Relaxed crystal structures

TiCu5 (F-43m), relaxed in r2SCAN:
{"group": "F-43m", "cell": {"a": 6.693}, "sites": [["Ti", "4a", 0, 0, 0], ["Cu", "4c", 0.25, 0.25, 0.25], ["Cu", "16e", 0.6246, 0.6246, 0.6246]]}

YMgCu4 (F-43m), relaxed in r2SCAN:
{"group": "F-43m", "cell": {"a": 7.169}, "sites": [["Y", "4a", 0, 0, 0], ["Mg", "4c", 0.25, 0.25, 0.25], ["Cu", "16e", 0.6236, 0.6236, 0.6236]]}

LaMgCu4 (F-43m), relaxed in r2SCAN:
{"group": "F-43m", "cell": {"a": 7.338}, "sites": [["La", "4a", 0, 0, 0], ["Mg", "4c", 0.25, 0.25, 0.25], ["Cu", "16e", 0.6221, 0.6221, 0.6221]]}

CaMgCu4 (F-43m), relaxed in r2SCAN:
{"group": "F-43m", "cell": {"a": 7.186}, "sites": [["Ca", "4a", 0, 0, 0], ["Mg", "4c", 0.25, 0.25, 0.25], ["Cu", "16e", 0.6239, 0.6239, 0.6239]]}

CaMgCu4 (F-43m), relaxed in revTPSS:
{"group": "F-43m", "cell": {"a": 7.151}, "sites": [["Ca", "4a", 0, 0, 0], ["Mg", "4c", 0.25, 0.25, 0.25], ["Cu", "16e", 0.6241, 0.6241, 0.6241]]}

YMgCu4 (F-43m), relaxed in revTPSS:
{"group": "F-43m", "cell": {"a": 7.13}, "sites": [["Y", "4a", 0, 0, 0], ["Mg", "4c", 0.25, 0.25, 0.25], ["Cu", "16e", 0.6237, 0.6237, 0.6237]]}

CeMgCu4 (F-43m), relaxed in r2SCAN:
{"group": "F-43m", "cell": {"a": 7.235}, "sites": [["Ce", "4a", 0, 0, 0], ["Mg", "4c", 0.25, 0.25, 0.25], ["Cu", "16e", 0.623, 0.623, 0.623]]}

ScMgCu4 (F-43m), relaxed in r2SCAN:
{"group": "F-43m", "cell": {"a": 7.002}, "sites": [["Sc", "4a", 0, 0, 0], ["Mg", "4c", 0.25, 0.25, 0.25], ["Cu", "16e", 0.6245, 0.6245, 0.6245]]}

MgCu4Sb (F-43m), relaxed in r2SCAN:
{"group": "F-43m", "cell": {"a": 7.053}, "sites": [["Sb", "4a", 0, 0, 0], ["Mg", "4c", 0.25, 0.25, 0.25], ["Cu", "16e", 0.6243, 0.6243, 0.6243]]}

MgHfCu4 (F-43m), relaxed in r2SCAN:
{"group": "F-43m", "cell": {"a": 6.971}, "sites": [["Hf", "4a", 0, 0, 0], ["Mg", "4c", 0.25, 0.25, 0.25], ["Cu", "16e", 0.6247, 0.6247, 0.6247]]}

YMgCu4 (P63mc), relaxed in r2SCAN:
{"group": "P6_3mc", "cell": {"a": 5.076, "c": 8.247}, "sites": [["Y", "2b", "1/3", "2/3", 0.0625], ["Mg", "2b", "1/3", "2/3", 0.4392], ["Cu", "2a", 0, 0, -0.0087], ["Cu", "6c", 0.8331, 0.1669, 0.248]]}

YMgCu4 (Cmmm), relaxed in r2SCAN:
{"group": "Cmmm", "cell": {"a": 5.026, "b": 9.082, "c": 4.175}, "sites": [["Y", "2a", 0, 0, 0], ["Mg", "2c", 0.5, 0, 0.5], ["Cu", "4i", 0, 0.3171, 0], ["Cu", "4f", 0.25, 0.25, 0.5]]}
